Relaxed structures from a DFT study of the recoil ejection of OH from the surface of hydroxylated monoclinic ZrO2(-111), with 4.5 bridging OH per nm²

They can include metastable forms, forms that only their symmetry keeps from distorting, and reference structures, such as a clean host or a free molecule. Many lattices were held, and may come from another functional. Learned potentials proposed many of the starting structures, and made any amorphous part.

A slab (12 H, 78 O and 36 Zr atoms), relaxed in r2SCAN with the first 45 atoms held:
126
Lattice="11.9703 0 0 -4.9808 11.1149 0 0 0 24.4" pbc="T T F"
H 0.136 2.003 2.001
H 6.455 5.707 2.001
H 0.808 9.414 2
H 7.439 2.711 2.131
H 1.79 6.416 2.131
H -3.862 10.115 2.135
O -0.314 2.757 2.399
O 6.005 6.461 2.4
O 0.357 10.167 2.4
O 7.946 3.331 2.665
O 2.297 7.037 2.664
O -3.355 10.739 2.665
O 10.665 0.424 3.316
O 5.014 4.129 3.315
O -0.636 7.834 3.316
O 4.149 0.677 3.63
O 8.146 0.699 3.563
Zr 9.684 2.355 3.648
O -1.501 4.382 3.631
O 2.496 4.404 3.561
Zr 4.033 6.059 3.648
O -3.155 8.109 3.562
O 4.819 8.087 3.63
Zr -1.617 9.764 3.647
Zr 3.741 2.632 4.046
Zr -1.91 6.337 4.046
Zr 4.411 10.042 4.046
Zr 6.226 0.108 4.101
Zr 0.575 3.813 4.1
Zr 6.894 7.518 4.101
O 1.75 2.014 4.175
O 8.07 5.719 4.178
O 2.42 9.424 4.178
Zr 0.501 0.4 4.405
Zr 6.821 4.106 4.405
Zr 1.17 7.811 4.405
O 5.89 2.14 4.743
O 0.24 5.845 4.743
O 6.559 9.55 4.743
O -0.659 2.231 5.026
O 5.661 5.936 5.027
O 0.011 9.641 5.027
O 8.57 3.07 5.241
O 2.919 6.775 5.241
O -2.731 10.48 5.24
O 3.795 3.009 5.997
O -1.855 6.714 5.997
O 4.465 10.419 5.997
O 6.686 0.197 6.331
O 1.035 3.902 6.33
O 7.355 7.607 6.33
O 0.244 0.317 6.552
O 6.564 4.022 6.552
O 0.914 7.727 6.552
Zr 5.562 2.034 6.855
Zr -0.088 5.739 6.855
Zr 6.232 9.444 6.855
O 4.247 0.463 7.028
O -1.403 4.168 7.028
O 4.916 7.873 7.028
Zr -0.282 2.342 7.185
Zr 6.038 6.047 7.185
Zr 0.388 9.752 7.185
Zr 8.619 3.555 7.274
Zr 2.969 7.26 7.275
Zr -2.682 10.965 7.275
O 9.742 1.726 7.429
O 4.092 5.431 7.429
O -1.559 9.136 7.429
Zr 8.426 0.157 7.603
Zr 2.776 3.862 7.603
Zr -2.874 7.567 7.602
O 1.774 1.873 7.906
O 8.094 5.578 7.906
O 2.444 9.283 7.906
O 7.303 1.996 8.131
O 1.652 5.701 8.131
O -3.998 9.406 8.131
O 4.544 2.883 8.46
O -1.106 6.588 8.46
O 5.214 10.293 8.46
O -0.231 2.83 9.221
O 6.089 6.534 9.221
O 0.439 10.239 9.221
O 8.994 3.661 9.421
O 3.344 7.366 9.421
O -2.307 11.07 9.421
O 8.097 0.049 9.711
O 2.446 3.754 9.711
O -3.204 7.459 9.711
Zr 1.526 1.781 10.051
Zr 7.846 5.486 10.051
Zr 2.195 9.191 10.051
O 0.27 0.177 10.303
O 6.59 3.882 10.302
O 0.94 7.587 10.302
Zr 7.767 2.085 10.36
Zr 4.602 3.258 10.407
Zr 2.117 5.789 10.36
Zr -1.048 6.963 10.407
Zr -3.534 9.495 10.36
Zr 5.272 10.668 10.407
O 9.838 1.513 10.828
Zr -1.35 3.539 10.822
O 4.187 5.218 10.828
Zr 4.97 7.244 10.822
O -1.463 8.922 10.828
Zr -0.681 10.949 10.822
O 5.844 1.492 10.905
O 0.193 5.197 10.906
O 6.513 8.902 10.905
O 3.324 1.764 11.148
O -2.326 5.468 11.148
O 3.994 9.174 11.148
O 0.397 2.567 11.793
O 6.717 6.272 11.793
O 1.067 9.977 11.793
O 8.654 3.14 12.066
O 3.004 6.845 12.067
O -2.646 10.549 12.066
H 0.907 3.192 12.327
H 7.227 6.896 12.327
H 1.577 10.601 12.327
H 1.878 0.191 12.46
H 8.198 3.897 12.46
H 2.548 7.601 12.46
